Relaxed structures: R-3m RbTmS2(10-14) on P21/c As2S3(010)

3 cells of RbTmS2(10-14) on 2 of As2S3(010), with [20-2-1] along [100]; the film is strained by −3.7% and −4.5% in the plane and +1.9% along its normal. The learned potential PET-MAD placed the film on the substrate, for up to three pairs of terminations. DFT then relaxed up to 6 Å on each side of the interface, with the rest of the substrate held and the rest of the film rigid, and the same atoms of each slab alone.

The interface (32 As, 21 Rb, 90 S and 21 Tm atoms), relaxed in r2SCAN+rVV10:
164
Lattice="8.5155 0 0 -0.0884 11.4716 0 0 0 53.76" pbc="T T F"
S 0.158 4.653 7.446
S 4.416 4.653 7.446
S 0.107 9.723 7.351
S 4.365 9.723 7.351
As 1.598 11.314 8.027
As 5.856 11.314 8.027
As 1.663 3.079 8.127
As 5.921 3.079 8.127
S 2.47 7.175 8.35
S 6.727 7.175 8.35
S 0.378 1.438 9.072
S 4.636 1.438 9.072
As 3.75 8.818 9.329
As 8.007 8.818 9.329
As 3.77 5.612 9.387
As 8.028 5.612 9.387
S 2.23 10.385 9.975
S 6.487 10.385 9.975
S 2.284 4.006 10.101
S 6.541 4.006 10.101
S 2.025 7.484 12.158
S 6.282 7.484 12.158
S 2.08 1.14 12.338
S 6.338 1.14 12.338
As 0.55 5.888 12.888
As 4.808 5.888 12.888
As 0.57 2.692 13.012
As 4.828 2.692 13.012
S 3.926 10.07 13.155
S 8.184 10.07 13.155
S 1.842 4.334 13.991
S 6.099 4.334 13.991
As 2.655 8.428 14.134
As 6.912 8.428 14.134
As 2.724 0.152 14.258
As 6.981 0.152 14.258
S 4.164 6.875 14.808
S 8.422 6.875 14.808
S 4.198 1.748 14.988
S 8.455 1.748 14.988
S -0.028 9.724 16.963
S 4.229 9.724 16.963
S 0.005 4.596 17.143
S 4.263 4.596 17.143
As 1.446 11.32 17.693
As 5.704 11.32 17.693
As 1.515 3.043 17.817
As 5.772 3.043 17.817
S 2.328 7.137 17.96
S 6.585 7.137 17.96
S 0.243 1.402 18.796
S 4.501 1.402 18.796
As 3.599 8.779 18.939
As 7.857 8.779 18.939
As 3.619 5.584 19.063
As 7.877 5.584 19.063
S 2.09 10.332 19.613
S 6.347 10.332 19.613
S 2.145 3.988 19.793
S 6.403 3.988 19.793
S 1.778 7.534 21.846
S 1.822 1.077 21.962
S 6.157 7.56 21.974
S 6.223 1.068 22.071
As 4.641 2.642 22.528
As 0.394 5.875 22.523
As 4.619 5.935 22.494
As 0.404 2.708 22.578
S 3.733 10.057 23.134
S 8.038 10.06 23.126
S 1.737 4.322 23.523
S 5.836 4.32 23.578
As 2.356 8.392 23.935
As 2.419 0.219 24.009
As 6.766 8.361 24.007
As 6.827 0.256 24.081
S 3.912 1.845 24.524
S 3.862 6.775 24.454
S 8.262 6.725 24.568
S 8.306 1.903 24.653
Rb 4.961 10.06 26.67
S 2.442 8.183 27.087
S 2.526 0.483 27.201
S 2.461 4.333 27.261
Rb 5.024 2.45 27.415
Rb 5 6.19 27.353
Tm 0.768 2.414 27.613
Tm 0.732 6.228 27.599
S 7.384 8.18 27.747
Tm 0.721 10.063 27.726
S 7.445 0.448 27.754
S 7.449 4.316 27.793
S 0.817 6.266 30.243
S 0.842 2.389 30.256
S 0.789 10.055 30.306
Rb 3.338 0.486 30.431
Rb 3.292 8.151 30.358
Tm 7.517 0.495 30.497
Rb 3.263 4.318 30.49
Tm 7.528 4.32 30.492
Tm 7.457 8.139 30.493
S 5.724 2.411 30.777
S 5.693 6.212 30.773
S 5.664 10.048 30.791
S 7.724 0.475 33.209
S 7.695 4.299 33.209
S 7.666 8.123 33.209
Rb 1.597 2.422 33.496
Tm 5.857 2.419 33.494
Rb 1.568 6.246 33.496
Tm 5.827 6.243 33.494
Rb 1.538 10.07 33.496
Tm 5.798 10.067 33.494
S 4.016 0.545 33.782
S 3.986 4.369 33.782
S 3.957 8.193 33.782
S 6 2.387 36.216
S 5.971 6.211 36.216
S 5.941 10.035 36.216
Tm 4.162 0.507 36.501
Rb 8.418 0.511 36.503
Tm 4.133 4.331 36.501
Rb 8.389 4.335 36.503
Tm 4.103 8.155 36.501
Rb 8.359 8.158 36.503
S 2.292 2.457 36.789
S 2.262 6.281 36.789
S 2.233 10.104 36.789
S 4.306 0.475 39.224
S 4.276 4.299 39.224
S 4.247 8.123 39.224
Tm 2.438 2.419 39.509
Rb 6.694 2.422 39.511
Tm 2.408 6.243 39.509
Rb 6.664 6.246 39.511
Tm 2.379 10.067 39.509
Rb 6.635 10.07 39.511
S 0.597 0.545 39.797
S 0.567 4.369 39.797
S 0.538 8.193 39.797
S 2.567 2.442 42.279
S 2.538 6.266 42.279
S 2.508 10.09 42.279
Tm 0.774 0.522 42.562
Tm 0.744 4.346 42.562
Tm 0.715 8.17 42.562
Rb 4.935 0.523 42.703
Rb 4.906 4.347 42.703
Rb 4.876 8.171 42.703
S 7.374 2.429 42.751
S 7.344 6.253 42.751
S 7.315 10.077 42.751
S 0.824 0.528 45.36
Tm 7.413 2.433 45.4
S 0.794 4.352 45.36
Tm 7.383 6.256 45.4
S 0.764 8.176 45.36
Tm 7.354 10.08 45.4
S 5.705 0.512 45.969
S 5.676 4.336 45.969
S 5.646 8.16 45.969
Rb 3.192 2.43 46.274
Rb 3.163 6.254 46.274
Rb 3.133 10.078 46.274

The strained slab of R-3m RbTmS2(10-14) alone (21 Rb, 42 S and 21 Tm atoms), relaxed in r2SCAN+rVV10:
84
Lattice="8.5155 0 0 -0.0884 11.4716 0 0 0 33.6" pbc="T T F"
Rb 5.024 2.408 7.184
Rb 4.994 6.232 7.184
Rb 4.964 10.056 7.188
S 2.496 0.504 7.446
S 2.467 4.328 7.446
S 2.437 8.152 7.446
S 7.457 0.488 8.048
Tm 0.797 2.407 8.027
S 7.428 4.311 8.048
Tm 0.768 6.231 8.027
S 7.398 8.135 8.048
Tm 0.738 10.055 8.027
S 0.829 2.409 10.613
S 0.8 6.232 10.613
S 0.77 10.056 10.613
Rb 3.328 0.49 10.695
Rb 3.299 4.313 10.694
Rb 3.269 8.137 10.694
Tm 7.493 0.49 10.805
Tm 7.463 4.314 10.805
Tm 7.434 8.138 10.805
S 5.701 2.395 11.074
S 5.671 6.219 11.074
S 5.642 10.043 11.074
S 7.68 0.47 13.518
S 7.651 4.294 13.518
S 7.621 8.118 13.518
Rb 1.553 2.418 13.806
Tm 5.813 2.414 13.804
Rb 1.524 6.242 13.806
Tm 5.783 6.238 13.804
Rb 1.494 10.065 13.806
Tm 5.754 10.062 13.804
S 3.972 0.54 14.092
S 3.942 4.364 14.092
S 3.913 8.188 14.092
S 5.956 2.382 16.526
S 5.927 6.206 16.526
S 5.897 10.03 16.526
Tm 4.118 0.502 16.811
Rb 8.374 0.506 16.813
Tm 4.088 4.326 16.811
Rb 8.344 4.33 16.813
Tm 4.059 8.15 16.811
Rb 8.315 8.153 16.813
S 2.247 2.452 17.099
S 2.218 6.276 17.099
S 2.188 10.1 17.099
S 4.261 0.47 19.534
S 4.232 4.294 19.534
S 4.202 8.118 19.534
Tm 2.394 2.414 19.819
Rb 6.649 2.418 19.821
Tm 2.364 6.238 19.819
Rb 6.62 6.242 19.821
Tm 2.335 10.062 19.819
Rb 6.591 10.065 19.821
S 0.553 0.54 20.107
S 0.523 4.364 20.107
S 0.494 8.188 20.107
S 2.523 2.437 22.588
S 2.494 6.261 22.588
S 2.464 10.085 22.588
Tm 0.729 0.517 22.872
Tm 0.7 4.341 22.872
Tm 0.67 8.165 22.872
Rb 4.891 0.518 23.013
Rb 4.862 4.342 23.013
Rb 4.832 8.166 23.013
S 7.329 2.425 23.061
S 7.3 6.248 23.061
S 7.27 10.072 23.061
S 0.779 0.523 25.67
Tm 7.368 2.428 25.709
S 0.75 4.347 25.67
Tm 7.339 6.252 25.709
S 0.72 8.171 25.67
Tm 7.309 10.076 25.709
S 5.661 0.508 26.279
S 5.632 4.331 26.279
S 5.602 8.155 26.279
Rb 3.148 2.425 26.584
Rb 3.118 6.249 26.584
Rb 3.089 10.073 26.584
